Relaxed structures from a DFT study of an adlayer of atomic Al on Mo(110)

They can include metastable forms and reference structures, such as a clean host or a free molecule. Learned potentials proposed many of the starting structures, and made any amorphous part.

A slab (AlMo64), relaxed in rev-vdW-DF2 with the first 32 atoms held:
65
Lattice="10.9074 0 0 -3.6358 10.2836 0 0 0 22.5" pbc="T T F"
Mo 0 0 6
Mo 2.727 0 6
Mo 5.454 0 6
Mo 8.181 0 6
Mo -0.909 2.571 6
Mo 1.818 2.571 6
Mo 4.545 2.571 6
Mo 7.272 2.571 6
Mo -1.818 5.142 6
Mo 0.909 5.142 6
Mo 3.636 5.142 6
Mo 6.363 5.142 6
Mo -2.727 7.713 6
Mo 0 7.713 6
Mo 2.727 7.713 6
Mo 5.454 7.713 6
Mo 0.909 1.285 8.226
Mo 3.636 1.285 8.226
Mo 6.363 1.285 8.226
Mo 9.089 1.285 8.226
Mo 0 3.856 8.226
Mo 2.727 3.856 8.226
Mo 5.454 3.856 8.226
Mo 8.181 3.856 8.226
Mo -0.909 6.427 8.226
Mo 1.818 6.427 8.226
Mo 4.545 6.427 8.226
Mo 7.272 6.427 8.226
Mo -1.818 8.998 8.226
Mo 0.909 8.998 8.226
Mo 3.636 8.998 8.226
Mo 6.363 8.998 8.226
Mo 3.644 5.153 10.45
Mo 7.263 10.272 10.45
Mo 5.444 0.007 10.47
Mo 8.174 0.003 10.467
Mo 1.818 2.571 10.454
Mo 4.551 2.571 10.461
Mo 7.272 2.571 10.457
Mo 9.992 2.571 10.461
Mo -1.808 5.135 10.47
Mo 0.907 5.148 10.461
Mo 6.369 5.139 10.467
Mo -2.722 7.708 10.467
Mo 0 7.713 10.457
Mo 2.722 7.718 10.467
Mo 5.454 7.713 10.466
Mo -0.907 10.277 10.461
Mo 0.871 1.232 12.587
Mo 6.354 1.287 12.606
Mo 9.06 1.298 12.606
Mo 5.483 3.844 12.606
Mo 2.765 3.91 12.587
Mo 8.188 3.855 12.606
Mo -0.905 6.42 12.606
Mo 4.547 6.431 12.596
Mo 7.262 6.434 12.605
Mo 1.796 6.451 12.606
Mo -1.797 8.975 12.606
Mo 0.904 9.005 12.606
Mo 3.645 8.992 12.605
Mo 6.36 8.995 12.596
Mo 3.627 1.291 12.66
Mo 0.008 3.85 12.66
Al 1.818 2.571 14.556

A slab (Al4Mo64), relaxed in rev-vdW-DF2 with the first 32 atoms held:
68
Lattice="10.9074 0 0 -3.6358 10.2836 0 0 0 22.5" pbc="T T F"
Mo 0 0 6
Mo 2.727 0 6
Mo 5.454 0 6
Mo 8.181 0 6
Mo -0.909 2.571 6
Mo 1.818 2.571 6
Mo 4.545 2.571 6
Mo 7.272 2.571 6
Mo -1.818 5.142 6
Mo 0.909 5.142 6
Mo 3.636 5.142 6
Mo 6.363 5.142 6
Mo -2.727 7.713 6
Mo 0 7.713 6
Mo 2.727 7.713 6
Mo 5.454 7.713 6
Mo 0.909 1.285 8.226
Mo 3.636 1.285 8.226
Mo 6.363 1.285 8.226
Mo 9.089 1.285 8.226
Mo 0 3.856 8.226
Mo 2.727 3.856 8.226
Mo 5.454 3.856 8.226
Mo 8.181 3.856 8.226
Mo -0.909 6.427 8.226
Mo 1.818 6.427 8.226
Mo 4.545 6.427 8.226
Mo 7.272 6.427 8.226
Mo -1.818 8.998 8.226
Mo 0.909 8.998 8.226
Mo 3.636 8.998 8.226
Mo 6.363 8.998 8.226
Mo 0 0 10.465
Mo 5.454 0 10.453
Mo 8.168 0.03 10.46
Mo 1.83 2.54 10.46
Mo -0.909 2.571 10.465
Mo 4.544 2.571 10.453
Mo 7.26 2.602 10.461
Mo -1.818 5.142 10.465
Mo 0.921 5.111 10.46
Mo 3.635 5.142 10.453
Mo 6.35 5.172 10.461
Mo -2.727 7.713 10.465
Mo 0.012 7.682 10.46
Mo 2.727 7.713 10.453
Mo 5.441 7.743 10.461
Mo -0.897 10.253 10.46
Mo 3.613 1.178 12.647
Mo 0.887 1.283 12.608
Mo 9.112 1.288 12.608
Mo 6.385 1.394 12.646
Mo 2.704 3.749 12.647
Mo -0.022 3.854 12.608
Mo 8.203 3.859 12.608
Mo 5.476 3.965 12.646
Mo 1.795 6.32 12.647
Mo -0.931 6.425 12.608
Mo 7.294 6.43 12.607
Mo 4.567 6.536 12.646
Mo 0.886 8.891 12.647
Mo -1.84 8.996 12.608
Mo 6.385 9.001 12.608
Mo 3.658 9.107 12.646
Al 5.449 0.004 14.677
Al 4.539 2.575 14.677
Al 3.63 5.146 14.677
Al 2.723 7.716 14.677

A slab (Al4Mo64), relaxed in rev-vdW-DF2 with the first 32 atoms held:
68
Lattice="10.9074 0 0 -3.6358 10.2836 0 0 0 22.5" pbc="T T F"
Mo 0 0 6
Mo 2.727 0 6
Mo 5.454 0 6
Mo 8.181 0 6
Mo -0.909 2.571 6
Mo 1.818 2.571 6
Mo 4.545 2.571 6
Mo 7.272 2.571 6
Mo -1.818 5.142 6
Mo 0.909 5.142 6
Mo 3.636 5.142 6
Mo 6.363 5.142 6
Mo -2.727 7.713 6
Mo 0 7.713 6
Mo 2.727 7.713 6
Mo 5.454 7.713 6
Mo 0.909 1.285 8.226
Mo 3.636 1.285 8.226
Mo 6.363 1.285 8.226
Mo 9.089 1.285 8.226
Mo 0 3.856 8.226
Mo 2.727 3.856 8.226
Mo 5.454 3.856 8.226
Mo 8.181 3.856 8.226
Mo -0.909 6.427 8.226
Mo 1.818 6.427 8.226
Mo 4.545 6.427 8.226
Mo 7.272 6.427 8.226
Mo -1.818 8.998 8.226
Mo 0.909 8.998 8.226
Mo 3.636 8.998 8.226
Mo 6.363 8.998 8.226
Mo 1.809 2.558 10.44
Mo 9.981 2.559 10.449
Mo 3.644 5.154 10.44
Mo 6.379 5.154 10.448
Mo 2.733 7.732 10.448
Mo 5.471 7.736 10.435
Mo -0.915 10.264 10.448
Mo 7.255 10.26 10.435
Mo 5.441 0.008 10.483
Mo 8.156 0.018 10.481
Mo 4.549 2.568 10.46
Mo 7.259 2.581 10.484
Mo -1.806 5.133 10.484
Mo 0.905 5.145 10.459
Mo -2.701 7.695 10.48
Mo 0.013 7.705 10.483
Mo 2.727 3.857 12.529
Mo 0.864 1.222 12.567
Mo 9.054 1.297 12.617
Mo 8.179 3.857 12.615
Mo 7.311 6.415 12.617
Mo 4.59 6.491 12.568
Mo -1.795 8.967 12.617
Mo 0.909 8.998 12.615
Mo 3.612 9.031 12.617
Mo 6.363 8.999 12.561
Mo 3.566 1.238 12.678
Mo 6.316 1.318 12.695
Mo -0.02 3.774 12.678
Mo 5.474 3.938 12.678
Mo -0.865 6.395 12.695
Mo 1.889 6.474 12.678
Al 1.781 2.517 14.644
Al 3.674 5.193 14.644
Al 4.521 2.588 14.72
Al 0.935 5.124 14.72

A slab (Al4Mo64), relaxed in rev-vdW-DF2 with the first 32 atoms held:
68
Lattice="10.9074 0 0 -3.6358 10.2836 0 0 0 22.5" pbc="T T F"
Mo 0 0 6
Mo 2.727 0 6
Mo 5.454 0 6
Mo 8.181 0 6
Mo -0.909 2.571 6
Mo 1.818 2.571 6
Mo 4.545 2.571 6
Mo 7.272 2.571 6
Mo -1.818 5.142 6
Mo 0.909 5.142 6
Mo 3.636 5.142 6
Mo 6.363 5.142 6
Mo -2.727 7.713 6
Mo 0 7.713 6
Mo 2.727 7.713 6
Mo 5.454 7.713 6
Mo 0.909 1.285 8.226
Mo 3.636 1.285 8.226
Mo 6.363 1.285 8.226
Mo 9.089 1.285 8.226
Mo 0 3.856 8.226
Mo 2.727 3.856 8.226
Mo 5.454 3.856 8.226
Mo 8.181 3.856 8.226
Mo -0.909 6.427 8.226
Mo 1.818 6.427 8.226
Mo 4.545 6.427 8.226
Mo 7.272 6.427 8.226
Mo -1.818 8.998 8.226
Mo 0.909 8.998 8.226
Mo 3.636 8.998 8.226
Mo 6.363 8.998 8.226
Mo 1.806 2.553 10.44
Mo 0.896 5.138 10.435
Mo 3.648 5.146 10.435
Mo 2.738 7.73 10.44
Mo 5.444 0.006 10.477
Mo 8.182 0.025 10.452
Mo 4.55 2.566 10.46
Mo 7.261 2.578 10.468
Mo 9.984 2.56 10.459
Mo 6.364 5.144 10.476
Mo 9.089 5.14 10.477
Mo -2.716 7.705 10.468
Mo -0.005 7.717 10.46
Mo 5.469 7.724 10.459
Mo -0.9 10.278 10.477
Mo 7.27 10.259 10.452
Mo 0.887 1.262 12.616
Mo 6.308 1.327 12.622
Mo 9.085 1.282 12.595
Mo 2.742 3.866 12.551
Mo 8.148 3.871 12.625
Mo 1.802 6.418 12.551
Mo 7.304 6.413 12.624
Mo -1.763 8.956 12.621
Mo 3.657 9.022 12.616
Mo 6.368 9.002 12.595
Mo 3.635 1.27 12.673
Mo -0.03 3.806 12.663
Mo 5.47 3.874 12.666
Mo -0.925 6.409 12.666
Mo 4.575 6.478 12.662
Mo 0.91 9.014 12.673
Al 1.736 2.657 14.655
Al 3.639 5.06 14.714
Al 0.915 5.217 14.715
Al 2.818 7.62 14.655

A slab (Al4Mo64), relaxed in rev-vdW-DF2 with the first 32 atoms held:
68
Lattice="10.9074 0 0 -3.6358 10.2836 0 0 0 22.5" pbc="T T F"
Mo 0 0 6
Mo 2.727 0 6
Mo 5.454 0 6
Mo 8.181 0 6
Mo -0.909 2.571 6
Mo 1.818 2.571 6
Mo 4.545 2.571 6
Mo 7.272 2.571 6
Mo -1.818 5.142 6
Mo 0.909 5.142 6
Mo 3.636 5.142 6
Mo 6.363 5.142 6
Mo -2.727 7.713 6
Mo 0 7.713 6
Mo 2.727 7.713 6
Mo 5.454 7.713 6
Mo 0.909 1.285 8.226
Mo 3.636 1.285 8.226
Mo 6.363 1.285 8.226
Mo 9.089 1.285 8.226
Mo 0 3.856 8.226
Mo 2.727 3.856 8.226
Mo 5.454 3.856 8.226
Mo 8.181 3.856 8.226
Mo -0.909 6.427 8.226
Mo 1.818 6.427 8.226
Mo 4.545 6.427 8.226
Mo 7.272 6.427 8.226
Mo -1.818 8.998 8.226
Mo 0.909 8.998 8.226
Mo 3.636 8.998 8.226
Mo 6.363 8.998 8.226
Mo 5.466 0.003 10.435
Mo 9.076 5.125 10.448
Mo 6.355 5.17 10.45
Mo -0.004 7.693 10.441
Mo 2.74 7.704 10.447
Mo -0.916 10.279 10.45
Mo 8.188 0.016 10.457
Mo -0.896 2.563 10.469
Mo 1.825 2.566 10.471
Mo 4.54 2.577 10.46
Mo 7.271 2.591 10.459
Mo 0.913 5.115 10.46
Mo 3.628 5.149 10.48
Mo 5.447 7.722 10.477
Mo 8.175 7.72 10.473
Mo -3.631 10.278 10.473
Mo 0.914 8.997 12.531
Mo 3.598 1.233 12.631
Mo 0.91 1.264 12.623
Mo 6.395 1.34 12.633
Mo 9.103 1.286 12.607
Mo 0.02 3.839 12.609
Mo 8.203 3.848 12.592
Mo 5.468 3.915 12.61
Mo -0.94 6.399 12.604
Mo 7.238 6.44 12.608
Mo 6.39 8.987 12.624
Mo 2.763 3.809 12.687
Mo 1.777 6.364 12.659
Mo 4.511 6.473 12.677
Mo -1.831 8.981 12.676
Mo 3.661 9.079 12.665
Al 4.695 2.53 14.645
Al 0.093 7.675 14.634
Al 2.779 7.683 14.725
Al 1.81 10.197 14.694

A slab (Al6Mo64), relaxed in rev-vdW-DF2 with the first 32 atoms held:
70
Lattice="10.9074 0 0 -3.6358 10.2836 0 0 0 22.5" pbc="T T F"
Mo 0 0 6
Mo 2.727 0 6
Mo 5.454 0 6
Mo 8.181 0 6
Mo -0.909 2.571 6
Mo 1.818 2.571 6
Mo 4.545 2.571 6
Mo 7.272 2.571 6
Mo -1.818 5.142 6
Mo 0.909 5.142 6
Mo 3.636 5.142 6
Mo 6.363 5.142 6
Mo -2.727 7.713 6
Mo 0 7.713 6
Mo 2.727 7.713 6
Mo 5.454 7.713 6
Mo 0.909 1.285 8.226
Mo 3.636 1.285 8.226
Mo 6.363 1.285 8.226
Mo 9.089 1.285 8.226
Mo 0 3.856 8.226
Mo 2.727 3.856 8.226
Mo 5.454 3.856 8.226
Mo 8.181 3.856 8.226
Mo -0.909 6.427 8.226
Mo 1.818 6.427 8.226
Mo 4.545 6.427 8.226
Mo 7.272 6.427 8.226
Mo -1.818 8.998 8.226
Mo 0.909 8.998 8.226
Mo 3.636 8.998 8.226
Mo 6.363 8.998 8.226
Mo 1.82 2.544 10.445
Mo 0.902 5.119 10.435
Mo 3.654 5.146 10.438
Mo 2.739 7.725 10.43
Mo 7.261 10.262 10.444
Mo 5.443 0.009 10.477
Mo 8.166 0.03 10.469
Mo 4.551 2.572 10.463
Mo 7.262 2.596 10.468
Mo 9.991 2.558 10.458
Mo -1.811 5.137 10.486
Mo 6.368 5.169 10.461
Mo -2.717 7.705 10.474
Mo -0.005 7.696 10.451
Mo 5.452 7.738 10.459
Mo -0.905 10.263 10.467
Mo 1.818 6.412 12.549
Mo 0.883 1.244 12.597
Mo 9.089 1.297 12.62
Mo 2.765 3.871 12.559
Mo 8.193 3.853 12.624
Mo 7.297 6.41 12.618
Mo 0.866 8.945 12.637
Mo -1.811 8.959 12.626
Mo 6.376 9.006 12.586
Mo 3.583 1.211 12.728
Mo 6.381 1.365 12.664
Mo 0.002 3.802 12.683
Mo 5.483 3.94 12.677
Mo -0.916 6.409 12.671
Mo 4.561 6.519 12.66
Mo 3.646 9.063 12.658
Al 1.868 2.548 14.671
Al 1.051 5.164 14.722
Al 2.765 7.559 14.724
Al 1.954 10.178 14.711
Al 4.742 2.504 14.787
Al 3.828 5.05 14.772

A slab (Al6Mo64), relaxed in rev-vdW-DF2 with the first 32 atoms held:
70
Lattice="10.9074 0 0 -3.6358 10.2836 0 0 0 22.5" pbc="T T F"
Mo 0 0 6
Mo 2.727 0 6
Mo 5.454 0 6
Mo 8.181 0 6
Mo -0.909 2.571 6
Mo 1.818 2.571 6
Mo 4.545 2.571 6
Mo 7.272 2.571 6
Mo -1.818 5.142 6
Mo 0.909 5.142 6
Mo 3.636 5.142 6
Mo 6.363 5.142 6
Mo -2.727 7.713 6
Mo 0 7.713 6
Mo 2.727 7.713 6
Mo 5.454 7.713 6
Mo 0.909 1.285 8.226
Mo 3.636 1.285 8.226
Mo 6.363 1.285 8.226
Mo 9.089 1.285 8.226
Mo 0 3.856 8.226
Mo 2.727 3.856 8.226
Mo 5.454 3.856 8.226
Mo 8.181 3.856 8.226
Mo -0.909 6.427 8.226
Mo 1.818 6.427 8.226
Mo 4.545 6.427 8.226
Mo 7.272 6.427 8.226
Mo -1.818 8.998 8.226
Mo 0.909 8.998 8.226
Mo 3.636 8.998 8.226
Mo 6.363 8.998 8.226
Mo 8.203 0 10.445
Mo 6.341 5.141 10.445
Mo 9.078 5.15 10.425
Mo -2.734 7.734 10.445
Mo 2.734 7.692 10.445
Mo 5.454 7.713 10.448
Mo 1.829 10.276 10.425
Mo 0 0 10.499
Mo 2.731 0.006 10.469
Mo -0.905 2.577 10.469
Mo 1.818 2.571 10.465
Mo 4.541 2.565 10.469
Mo 7.272 2.571 10.466
Mo 0.905 5.136 10.469
Mo 3.636 5.142 10.499
Mo 0 7.713 10.466
Mo 0.915 1.294 12.639
Mo 3.621 1.296 12.611
Mo 6.321 1.255 12.608
Mo 0.015 3.846 12.611
Mo 2.721 3.848 12.639
Mo 8.223 3.887 12.608
Mo -0.924 6.377 12.608
Mo 7.239 6.45 12.552
Mo 0.923 9.048 12.608
Mo 3.669 8.975 12.552
Mo 9.105 1.327 12.682
Mo 5.438 3.815 12.682
Mo 1.784 6.399 12.682
Mo 4.505 6.371 12.72
Mo -1.784 9.026 12.682
Mo 6.403 9.055 12.72
Al 7.272 2.571 14.689
Al 6.539 5.191 14.702
Al 8.193 7.53 14.702
Al 0 7.713 14.689
Al 2.714 7.896 14.702
Al 4.368 10.234 14.702

A slab (Al6Mo64), relaxed in rev-vdW-DF2 with the first 32 atoms held:
70
Lattice="10.9074 0 0 -3.6358 10.2836 0 0 0 22.5" pbc="T T F"
Mo 0 0 6
Mo 2.727 0 6
Mo 5.454 0 6
Mo 8.181 0 6
Mo -0.909 2.571 6
Mo 1.818 2.571 6
Mo 4.545 2.571 6
Mo 7.272 2.571 6
Mo -1.818 5.142 6
Mo 0.909 5.142 6
Mo 3.636 5.142 6
Mo 6.363 5.142 6
Mo -2.727 7.713 6
Mo 0 7.713 6
Mo 2.727 7.713 6
Mo 5.454 7.713 6
Mo 0.909 1.285 8.226
Mo 3.636 1.285 8.226
Mo 6.363 1.285 8.226
Mo 9.089 1.285 8.226
Mo 0 3.856 8.226
Mo 2.727 3.856 8.226
Mo 5.454 3.856 8.226
Mo 8.181 3.856 8.226
Mo -0.909 6.427 8.226
Mo 1.818 6.427 8.226
Mo 4.545 6.427 8.226
Mo 7.272 6.427 8.226
Mo -1.818 8.998 8.226
Mo 0.909 8.998 8.226
Mo 3.636 8.998 8.226
Mo 6.363 8.998 8.226
Mo -0.903 2.578 10.44
Mo 1.832 2.591 10.448
Mo -1.811 5.153 10.446
Mo 0.916 5.166 10.443
Mo 2.72 7.689 10.443
Mo 5.447 7.701 10.445
Mo 1.805 10.264 10.449
Mo 4.539 10.275 10.441
Mo 0.004 0.006 10.462
Mo 2.713 0.017 10.485
Mo 4.559 2.554 10.485
Mo 7.268 2.565 10.461
Mo 3.65 5.13 10.488
Mo 6.366 5.122 10.456
Mo -2.729 7.733 10.456
Mo -0.015 7.724 10.488
Mo 3.635 1.286 12.62
Mo 9.089 1.285 12.564
Mo 2.74 3.842 12.625
Mo 0.031 3.931 12.581
Mo 1.818 6.427 12.584
Mo 7.272 6.428 12.573
Mo 3.606 8.923 12.583
Mo 0.897 9.013 12.624
Mo 6.344 1.208 12.676
Mo 0.929 1.365 12.675
Mo 5.473 3.795 12.7
Mo 8.266 3.889 12.663
Mo 4.541 6.378 12.668
Mo -0.905 6.479 12.669
Mo 6.279 8.968 12.662
Mo -1.836 9.059 12.702
Al -0.846 2.622 14.675
Al 6.49 5.222 14.723
Al 8.054 7.633 14.723
Al 4.482 10.237 14.676
Al 0.031 0.007 14.762
Al 7.241 2.566 14.765

A slab (Al6Mo64), relaxed in rev-vdW-DF2 with the first 32 atoms held:
70
Lattice="10.9074 0 0 -3.6358 10.2836 0 0 0 22.5" pbc="T T F"
Mo 0 0 6
Mo 2.727 0 6
Mo 5.454 0 6
Mo 8.181 0 6
Mo -0.909 2.571 6
Mo 1.818 2.571 6
Mo 4.545 2.571 6
Mo 7.272 2.571 6
Mo -1.818 5.142 6
Mo 0.909 5.142 6
Mo 3.636 5.142 6
Mo 6.363 5.142 6
Mo -2.727 7.713 6
Mo 0 7.713 6
Mo 2.727 7.713 6
Mo 5.454 7.713 6
Mo 0.909 1.285 8.226
Mo 3.636 1.285 8.226
Mo 6.363 1.285 8.226
Mo 9.089 1.285 8.226
Mo 0 3.856 8.226
Mo 2.727 3.856 8.226
Mo 5.454 3.856 8.226
Mo 8.181 3.856 8.226
Mo -0.909 6.427 8.226
Mo 1.818 6.427 8.226
Mo 4.545 6.427 8.226
Mo 7.272 6.427 8.226
Mo -1.818 8.998 8.226
Mo 0.909 8.998 8.226
Mo 3.636 8.998 8.226
Mo 6.363 8.998 8.226
Mo 1.831 2.582 10.438
Mo 9.986 2.56 10.438
Mo 0.913 5.163 10.435
Mo 7.268 10.263 10.435
Mo 2.727 0.003 10.467
Mo 5.436 0.014 10.486
Mo 4.547 2.589 10.464
Mo 7.269 2.553 10.464
Mo -1.818 5.139 10.467
Mo 6.38 5.128 10.486
Mo 3.644 5.16 10.451
Mo -0.006 7.735 10.47
Mo 2.728 7.746 10.452
Mo 5.453 7.679 10.452
Mo 8.187 7.691 10.47
Mo 4.536 10.265 10.452
Mo 0.909 1.311 12.558
Mo 6.357 1.286 12.624
Mo 0 3.831 12.558
Mo 5.46 3.856 12.624
Mo 4.582 6.414 12.595
Mo 1.842 6.489 12.591
Mo 6.339 8.936 12.591
Mo 3.598 9.011 12.595
Mo 9.069 1.204 12.652
Mo 3.644 1.373 12.687
Mo 8.171 3.769 12.687
Mo 2.748 3.939 12.653
Mo -0.84 6.447 12.688
Mo 7.313 6.386 12.687
Mo -1.887 8.979 12.688
Mo 0.868 9.04 12.687
Al 1.869 2.56 14.743
Al 9.951 2.584 14.743
Al 0.952 5.149 14.678
Al 9.077 5.154 14.749
Al -0.897 10.271 14.749
Al 7.228 10.276 14.677

A slab (Al8Mo64), relaxed in rev-vdW-DF2 with the first 32 atoms held:
72
Lattice="10.9074 0 0 -3.6358 10.2836 0 0 0 22.5" pbc="T T F"
Mo 0 0 6
Mo 2.727 0 6
Mo 5.454 0 6
Mo 8.181 0 6
Mo -0.909 2.571 6
Mo 1.818 2.571 6
Mo 4.545 2.571 6
Mo 7.272 2.571 6
Mo -1.818 5.142 6
Mo 0.909 5.142 6
Mo 3.636 5.142 6
Mo 6.363 5.142 6
Mo -2.727 7.713 6
Mo 0 7.713 6
Mo 2.727 7.713 6
Mo 5.454 7.713 6
Mo 0.909 1.285 8.226
Mo 3.636 1.285 8.226
Mo 6.363 1.285 8.226
Mo 9.089 1.285 8.226
Mo 0 3.856 8.226
Mo 2.727 3.856 8.226
Mo 5.454 3.856 8.226
Mo 8.181 3.856 8.226
Mo -0.909 6.427 8.226
Mo 1.818 6.427 8.226
Mo 4.545 6.427 8.226
Mo 7.272 6.427 8.226
Mo -1.818 8.998 8.226
Mo 0.909 8.998 8.226
Mo 3.636 8.998 8.226
Mo 6.363 8.998 8.226
Mo 7.272 2.571 10.425
Mo 9.072 5.154 10.432
Mo 0 7.713 10.424
Mo 1.835 10.271 10.432
Mo 0.002 0.003 10.492
Mo 2.726 0.015 10.463
Mo 8.204 0 10.453
Mo -0.895 2.575 10.463
Mo 1.818 2.571 10.471
Mo 4.53 2.566 10.463
Mo 0.909 5.127 10.463
Mo 3.634 5.139 10.492
Mo 6.339 5.141 10.453
Mo -2.734 7.735 10.453
Mo 2.734 7.691 10.453
Mo 5.454 7.713 10.489
Mo 0.916 1.295 12.646
Mo 3.617 1.299 12.642
Mo 6.352 1.28 12.587
Mo 0.019 3.843 12.642
Mo 2.72 3.847 12.646
Mo 8.192 3.861 12.587
Mo -0.91 6.415 12.587
Mo 7.251 6.442 12.619
Mo 0.91 9.01 12.587
Mo 3.656 8.984 12.618
Mo 9.109 1.321 12.665
Mo 5.434 3.821 12.665
Mo 1.791 6.397 12.665
Mo 4.52 6.392 12.745
Mo -1.791 9.028 12.665
Mo 6.388 9.033 12.745
Al 7.272 2.571 14.731
Al 9.083 5.147 14.722
Al 0 7.712 14.731
Al 1.825 10.278 14.722
Al 6.353 5.175 14.766
Al 2.763 7.714 14.766
Al 8.146 7.711 14.766
Al 4.556 10.249 14.766

A slab (Al8Mo64), relaxed in rev-vdW-DF2 with the first 32 atoms held:
72
Lattice="10.9074 0 0 -3.6358 10.2836 0 0 0 22.5" pbc="T T F"
Mo 0 0 6
Mo 2.727 0 6
Mo 5.454 0 6
Mo 8.181 0 6
Mo -0.909 2.571 6
Mo 1.818 2.571 6
Mo 4.545 2.571 6
Mo 7.272 2.571 6
Mo -1.818 5.142 6
Mo 0.909 5.142 6
Mo 3.636 5.142 6
Mo 6.363 5.142 6
Mo -2.727 7.713 6
Mo 0 7.713 6
Mo 2.727 7.713 6
Mo 5.454 7.713 6
Mo 0.909 1.285 8.226
Mo 3.636 1.285 8.226
Mo 6.363 1.285 8.226
Mo 9.089 1.285 8.226
Mo 0 3.856 8.226
Mo 2.727 3.856 8.226
Mo 5.454 3.856 8.226
Mo 8.181 3.856 8.226
Mo -0.909 6.427 8.226
Mo 1.818 6.427 8.226
Mo 4.545 6.427 8.226
Mo 7.272 6.427 8.226
Mo -1.818 8.998 8.226
Mo 0.909 8.998 8.226
Mo 3.636 8.998 8.226
Mo 6.363 8.998 8.226
Mo 0.01 0.02 10.44
Mo -0.899 2.591 10.44
Mo 7.262 2.551 10.44
Mo 6.353 5.122 10.44
Mo -1.808 5.162 10.44
Mo -2.717 7.733 10.44
Mo 5.444 7.693 10.44
Mo 4.535 10.264 10.44
Mo 2.724 0.026 10.471
Mo 4.548 2.544 10.471
Mo 1.815 2.597 10.471
Mo 3.639 5.115 10.471
Mo 0.906 5.168 10.471
Mo -0.003 7.739 10.471
Mo 2.73 7.686 10.471
Mo 1.821 10.257 10.471
Mo 3.636 1.286 12.62
Mo 9.089 1.287 12.581
Mo 2.727 3.857 12.62
Mo 8.181 3.857 12.582
Mo 1.818 6.428 12.62
Mo 7.271 6.428 12.582
Mo 0.909 8.998 12.62
Mo 6.363 8.999 12.582
Mo 6.353 1.223 12.679
Mo 0.919 1.347 12.679
Mo 5.444 3.794 12.679
Mo 0.01 3.918 12.679
Mo 4.535 6.365 12.679
Mo -0.899 6.489 12.679
Mo 3.626 8.936 12.679
Mo -1.808 9.06 12.679
Al 8.075 0.143 14.78
Al -0.794 2.424 14.781
Al 7.165 2.714 14.781
Al -1.702 4.995 14.782
Al 6.256 5.285 14.78
Al -2.611 7.566 14.781
Al 5.347 7.856 14.781
Al -3.52 10.137 14.782

A slab (Al8Mo64), relaxed in rev-vdW-DF2 with the first 32 atoms held:
72
Lattice="10.9074 0 0 -3.6358 10.2836 0 0 0 22.5" pbc="T T F"
Mo 0 0 6
Mo 2.727 0 6
Mo 5.454 0 6
Mo 8.181 0 6
Mo -0.909 2.571 6
Mo 1.818 2.571 6
Mo 4.545 2.571 6
Mo 7.272 2.571 6
Mo -1.818 5.142 6
Mo 0.909 5.142 6
Mo 3.636 5.142 6
Mo 6.363 5.142 6
Mo -2.727 7.713 6
Mo 0 7.713 6
Mo 2.727 7.713 6
Mo 5.454 7.713 6
Mo 0.909 1.285 8.226
Mo 3.636 1.285 8.226
Mo 6.363 1.285 8.226
Mo 9.089 1.285 8.226
Mo 0 3.856 8.226
Mo 2.727 3.856 8.226
Mo 5.454 3.856 8.226
Mo 8.181 3.856 8.226
Mo -0.909 6.427 8.226
Mo 1.818 6.427 8.226
Mo 4.545 6.427 8.226
Mo 7.272 6.427 8.226
Mo -1.818 8.998 8.226
Mo 0.909 8.998 8.226
Mo 3.636 8.998 8.226
Mo 6.363 8.998 8.226
Mo 0.031 0.001 10.45
Mo -0.895 2.577 10.439
Mo 0.887 5.157 10.449
Mo 2.725 7.697 10.439
Mo 5.463 7.683 10.45
Mo 4.559 10.274 10.412
Mo 2.735 0.016 10.474
Mo 5.465 0.009 10.462
Mo 1.826 2.585 10.464
Mo 4.547 2.569 10.468
Mo 7.266 2.557 10.462
Mo 3.625 5.129 10.464
Mo 6.35 5.128 10.474
Mo 9.061 5.144 10.458
Mo -0.012 7.738 10.458
Mo 8.174 7.717 10.477
Mo 3.659 1.283 12.628
Mo 6.336 1.304 12.645
Mo 9.076 1.261 12.57
Mo 2.748 3.841 12.609
Mo 5.463 3.835 12.628
Mo 8.159 3.824 12.647
Mo 0.025 3.885 12.628
Mo -0.93 6.442 12.6
Mo 1.799 6.394 12.627
Mo 0.933 9.029 12.647
Mo 3.654 9.019 12.57
Mo 6.381 8.985 12.595
Mo 0.931 1.341 12.674
Mo 4.5 6.388 12.674
Mo 7.242 6.365 12.753
Mo -1.769 9.047 12.753
Al 10.038 2.436 14.721
Al 2.868 7.72 14.721
Al 4.68 10.188 14.715
Al -1.577 5.058 14.756
Al 0.16 7.513 14.756
Al 5.6 7.603 14.79
Al -3.483 10.182 14.79
Al -2.547 7.586 14.909
